Relaxed structures: Fm-3m Co2FeAl(110) on Pm-3m LaCd(110)

1 cell of Co2FeAl(110) on 1 of LaCd(110), with [1-10] along [001]; the film is strained by −2.1% and −2.1% in the plane and +2.4% along its normal. The learned potential PET-MAD placed the film on the substrate, for up to three pairs of terminations. DFT then relaxed up to 6 Å on each side of the interface, with the rest of the substrate held and the rest of the film rigid, and the same atoms of each slab alone.

The interface (6 Al, 5 Cd, 12 Co, 6 Fe and 5 La atoms), relaxed in r2SCAN+rVV10:
34
Lattice="3.9053 0 0 0 5.5229 0 0 0 38.4" pbc="T T F"
La 3.904 5.519 7.395
Cd 1.955 2.761 7.562
Cd 1.955 0.003 10.046
La 3.903 2.76 10.237
La 0 0 12.917
Cd 1.953 2.761 12.917
Cd 1.951 0.036 15.573
La 3.901 2.792 15.697
La 0.001 5.506 18.454
Cd 1.948 2.744 18.552
Al 3.893 2.742 20.805
Co 1.94 1.313 20.882
Co 1.94 4.171 20.883
Fe 3.892 5.504 21.111
Co 3.892 1.393 22.949
Fe 1.94 2.742 22.907
Co 3.892 4.091 22.949
Al 1.94 5.504 22.958
Co 1.94 1.363 24.953
Al 3.892 2.742 24.978
Co 1.94 4.121 24.953
Fe 3.892 5.504 24.968
Co 3.892 1.361 26.979
Fe 1.939 2.742 26.979
Co 3.892 4.123 26.979
Al 1.939 5.503 26.979
Co 1.939 1.361 29.021
Al 3.892 2.742 29.021
Co 1.939 4.123 29.021
Fe 3.892 5.503 29.021
Co 3.892 1.361 31.064
Fe 1.939 2.742 31.064
Co 3.892 4.123 31.064
Al 1.939 5.503 31.064

The slab of Pm-3m LaCd(110) alone (5 Cd and 5 La atoms), relaxed in r2SCAN+rVV10:
10
Lattice="3.9053 0 0 0 5.5229 0 0 0 25.6" pbc="T T F"
La 3.904 5.519 7.283
Cd 1.955 2.761 7.45
Cd 1.955 0.003 9.933
La 3.903 2.76 10.125
La 0 0 12.804
Cd 1.953 2.761 12.804
Cd 1.952 0 15.57
La 0 2.761 15.598
La 0 5.522 18.221
Cd 1.953 2.76 18.267

The strained slab of Fm-3m Co2FeAl(110) alone (6 Al, 12 Co and 6 Fe atoms), relaxed in r2SCAN+rVV10:
24
Lattice="3.9053 0 0 0 5.5229 0 0 0 24" pbc="T T F"
Al 3.886 2.743 6.874
Co 1.933 1.358 6.968
Co 1.933 4.128 6.968
Fe 3.886 5.504 7.034
Co 3.886 1.371 8.967
Fe 1.934 2.743 8.961
Co 3.886 4.114 8.967
Al 1.934 5.504 9.001
Co 1.934 1.365 10.996
Al 3.887 2.743 11.007
Co 1.934 4.121 10.996
Fe 3.887 5.504 11.003
Co 3.888 1.362 13.021
Fe 1.935 2.743 13.021
Co 3.888 4.124 13.021
Al 1.935 5.504 13.021
Co 1.935 1.362 15.063
Al 3.888 2.743 15.063
Co 1.935 4.124 15.063
Fe 3.888 5.504 15.063
Co 3.888 1.362 17.106
Fe 1.935 2.743 17.106
Co 3.888 4.124 17.106
Al 1.935 5.504 17.106
